Relaxed structures from a DFT study of Ge on Si's site next to interstitial C in Si (Fd-3m)

They can include metastable forms, forms that only their symmetry keeps from distorting, and reference structures, such as a clean host or a free molecule. Many lattices were held, and may come from another functional. Learned potentials proposed many of the starting structures, and made any amorphous part.

A supercell with the defect (1 C, 1 Ge and 63 Si atoms), relaxed in r2SCAN:
65
Lattice="10.8884 0 0 0 0 10.8885 0 -10.8885 0" pbc="T T T"
Si 0.808 -10.312 0.44
Si 3.257 -1.866 0.41
Si 6.12 -10.212 0.685
Si 3.39 -7.487 0.686
Si 8.901 -7.534 0.693
Si 0.691 -4.753 0.686
Si 6.091 -4.722 0.679
Si 8.851 -2.025 0.684
C 2.043 -0.644 0.924
Si 10.337 -8.967 1.993
Si 4.737 -8.869 2.039
Si 2.036 -6.125 2.047
Si 7.486 -6.13 2.024
Si 10.213 -3.391 2.041
Ge 4.623 -3.257 1.994
Si 7.49 -0.671 2.045
Si 2.021 -0.719 2.656
Si 8.882 -10.215 3.385
Si 0.694 -7.522 3.391
Si 6.115 -7.493 3.385
Si 3.369 -4.75 3.409
Si 8.842 -4.767 3.389
Si 6.109 -2.003 3.41
Si 3.493 -10.127 3.619
Si 0.56 -2.163 3.631
Si 7.507 -8.842 4.731
Si 4.766 -6.105 4.737
Si 10.207 -6.147 4.735
Si 7.467 -3.401 4.738
Si 2.028 -8.799 4.853
Si 2.051 -3.463 4.867
Si 4.819 -0.687 4.868
Si 10.149 -0.662 4.858
Si 6.168 -10.181 6.142
Si 8.841 -7.483 6.115
Si 3.42 -7.445 6.135
Si 0.652 -4.815 6.147
Si 6.123 -4.764 6.116
Si 8.795 -2.061 6.143
Si 0.669 -10.201 6.173
Si 3.406 -2.049 6.174
Si 4.792 -8.811 7.464
Si 10.187 -8.828 7.5
Si 2.045 -6.126 7.481
Si 7.484 -6.122 7.482
Si 4.777 -3.418 7.501
Si 10.18 -3.424 7.467
Si 2.04 -0.677 7.507
Si 7.482 -0.673 7.481
Si 3.431 -10.17 8.806
Si 8.806 -10.203 8.831
Si 0.663 -7.447 8.828
Si 3.401 -4.797 8.833
Si 0.643 -2.066 8.811
Si 6.156 -2.053 8.829
Si 6.131 -7.474 8.865
Si 8.837 -4.77 8.861
Si 2.063 -8.775 10.128
Si 2.018 -3.444 10.133
Si 10.157 -0.688 10.138
Si 4.832 -0.644 10.123
Si 7.486 -8.842 10.221
Si 4.763 -6.122 10.221
Si 10.209 -6.115 10.221
Si 7.493 -3.397 10.217

A supercell with the defect (1 C, 1 Ge and 63 Si atoms), relaxed in HSE06:
65
Lattice="10.8884 0 0 0 0 10.8885 0 -10.8885 0" pbc="T T T"
Si 0.809 -10.315 0.439
Si 3.252 -1.864 0.409
Si 6.12 -10.213 0.685
Si 3.39 -7.487 0.686
Si 8.9 -7.535 0.693
Si 0.691 -4.754 0.685
Si 6.089 -4.722 0.679
Si 8.851 -2.025 0.683
C 2.042 -0.643 0.933
Si 10.339 -8.969 1.992
Si 4.737 -8.869 2.038
Si 2.036 -6.125 2.047
Si 7.486 -6.129 2.023
Si 10.214 -3.391 2.039
Ge 4.62 -3.252 1.994
Si 7.492 -0.67 2.045
Si 2.024 -0.717 2.66
Si 8.883 -10.215 3.386
Si 0.694 -7.523 3.39
Si 6.115 -7.493 3.384
Si 3.368 -4.75 3.41
Si 8.842 -4.767 3.388
Si 6.11 -2.002 3.41
Si 3.497 -10.123 3.625
Si 0.559 -2.164 3.633
Si 7.507 -8.841 4.731
Si 4.766 -6.105 4.736
Si 10.207 -6.146 4.733
Si 7.468 -3.401 4.737
Si 2.027 -8.797 4.854
Si 2.05 -3.463 4.868
Si 4.822 -0.687 4.87
Si 10.149 -0.662 4.857
Si 6.17 -10.18 6.144
Si 8.841 -7.483 6.114
Si 3.419 -7.443 6.137
Si 0.652 -4.816 6.147
Si 6.123 -4.764 6.116
Si 8.794 -2.061 6.143
Si 0.67 -10.202 6.173
Si 3.405 -2.049 6.174
Si 4.791 -8.812 7.464
Si 10.188 -8.829 7.499
Si 2.043 -6.125 7.481
Si 7.485 -6.122 7.482
Si 4.777 -3.419 7.5
Si 10.18 -3.424 7.466
Si 2.041 -0.677 7.509
Si 7.482 -0.675 7.482
Si 3.43 -10.169 8.808
Si 8.806 -10.203 8.83
Si 0.664 -7.449 8.827
Si 3.401 -4.798 8.833
Si 0.642 -2.067 8.811
Si 6.156 -2.053 8.828
Si 6.131 -7.474 8.864
Si 8.837 -4.771 8.86
Si 2.061 -8.775 10.128
Si 2.018 -3.443 10.131
Si 10.157 -0.688 10.136
Si 4.831 -0.645 10.123
Si 7.486 -8.842 10.22
Si 4.763 -6.123 10.219
Si 10.209 -6.116 10.22
Si 7.493 -3.397 10.216

A supercell with the defect (1 C, 1 Ge and 63 Si atoms), relaxed in PBEsol:
65
Lattice="10.8884 0 0 0 0 10.8885 0 -10.8885 0" pbc="T T T"
Si 0.806 -10.302 0.438
Si 3.266 -1.866 0.405
Si 6.124 -10.211 0.687
Si 3.39 -7.483 0.687
Si 8.905 -7.537 0.696
Si 0.692 -4.756 0.688
Si 6.087 -4.716 0.685
Si 8.848 -2.024 0.685
C 2.048 -0.637 0.91
Si 10.342 -8.97 1.993
Si 4.733 -8.872 2.033
Si 7.483 -6.133 2.021
Si 10.208 -3.395 2.037
Ge 4.616 -3.247 1.994
Si 7.491 -0.671 2.047
Si 2.036 -6.126 2.051
Si 2.016 -0.731 2.659
Si 8.885 -10.214 3.384
Si 0.695 -7.525 3.394
Si 6.111 -7.497 3.381
Si 8.839 -4.772 3.387
Si 3.371 -4.748 3.408
Si 6.107 -2.001 3.411
Si 3.495 -10.128 3.616
Si 0.547 -2.175 3.636
Si 7.508 -8.842 4.728
Si 4.769 -6.104 4.732
Si 10.207 -6.148 4.733
Si 7.466 -3.403 4.735
Si 2.027 -8.802 4.855
Si 2.054 -3.465 4.87
Si 4.819 -0.688 4.872
Si 10.147 -0.657 4.862
Si 6.168 -10.176 6.141
Si 8.84 -7.484 6.114
Si 3.423 -7.445 6.13
Si 0.648 -4.816 6.148
Si 6.123 -4.764 6.115
Si 8.793 -2.064 6.141
Si 0.671 -10.203 6.177
Si 3.404 -2.048 6.175
Si 4.792 -8.808 7.465
Si 10.186 -8.828 7.5
Si 2.046 -6.127 7.475
Si 7.485 -6.122 7.482
Si 4.777 -3.419 7.501
Si 10.18 -3.421 7.47
Si 2.042 -0.677 7.514
Si 7.481 -0.673 7.477
Si 3.431 -10.168 8.811
Si 8.803 -10.205 8.83
Si 0.658 -7.443 8.825
Si 3.402 -4.801 8.831
Si 0.644 -2.065 8.819
Si 6.16 -2.058 8.827
Si 6.132 -7.472 8.868
Si 8.837 -4.771 8.861
Si 2.064 -8.765 10.126
Si 2.02 -3.448 10.135
Si 10.154 -0.687 10.142
Si 4.843 -0.64 10.121
Si 7.488 -8.84 10.223
Si 4.765 -6.119 10.224
Si 10.208 -6.114 10.223
Si 7.493 -3.399 10.219

A supercell with the defect (1 C, 1 Ge and 63 Si atoms), relaxed in RPBE:
65
Lattice="10.8884 0 0 0 0 10.8885 0 -10.8885 0" pbc="T T T"
Si 0.798 -10.298 0.441
Si 3.261 -1.865 0.407
Si 6.123 -10.212 0.686
Si 3.389 -7.484 0.687
Si 8.902 -7.536 0.695
Si 0.691 -4.756 0.687
Si 6.091 -4.722 0.681
Si 8.849 -2.025 0.684
C 2.048 -0.629 0.916
Si 10.337 -8.967 1.993
Si 4.735 -8.871 2.034
Si 7.485 -6.132 2.021
Si 10.21 -3.395 2.037
Ge 4.617 -3.249 1.995
Si 7.492 -0.67 2.046
Si 2.034 -6.127 2.051
Si 2.024 -0.728 2.663
Si 8.884 -10.213 3.384
Si 0.693 -7.525 3.392
Si 6.113 -7.495 3.381
Si 3.367 -4.753 3.413
Si 8.841 -4.771 3.387
Si 6.113 -1.999 3.414
Si 3.499 -10.126 3.62
Si 0.551 -2.173 3.632
Si 7.508 -8.841 4.728
Si 4.769 -6.106 4.734
Si 10.207 -6.148 4.733
Si 7.468 -3.404 4.737
Si 2.026 -8.802 4.854
Si 2.052 -3.465 4.87
Si 4.822 -0.687 4.873
Si 10.149 -0.659 4.858
Si 6.17 -10.176 6.142
Si 8.84 -7.484 6.114
Si 3.422 -7.445 6.131
Si 0.649 -4.816 6.148
Si 6.123 -4.765 6.115
Si 8.795 -2.063 6.141
Si 0.672 -10.204 6.175
Si 3.404 -2.048 6.175
Si 4.791 -8.81 7.464
Si 10.187 -8.829 7.499
Si 2.046 -6.126 7.477
Si 7.484 -6.123 7.482
Si 4.777 -3.419 7.5
Si 10.18 -3.423 7.469
Si 2.041 -0.678 7.513
Si 7.482 -0.673 7.478
Si 3.431 -10.168 8.81
Si 8.804 -10.203 8.83
Si 0.66 -7.444 8.824
Si 3.402 -4.799 8.833
Si 0.643 -2.066 8.816
Si 6.16 -2.057 8.826
Si 6.131 -7.473 8.866
Si 8.836 -4.771 8.861
Si 2.062 -8.767 10.127
Si 2.018 -3.447 10.135
Si 10.153 -0.687 10.14
Si 4.839 -0.641 10.12
Si 7.487 -8.841 10.222
Si 4.764 -6.122 10.222
Si 10.207 -6.115 10.222
Si 7.493 -3.399 10.218
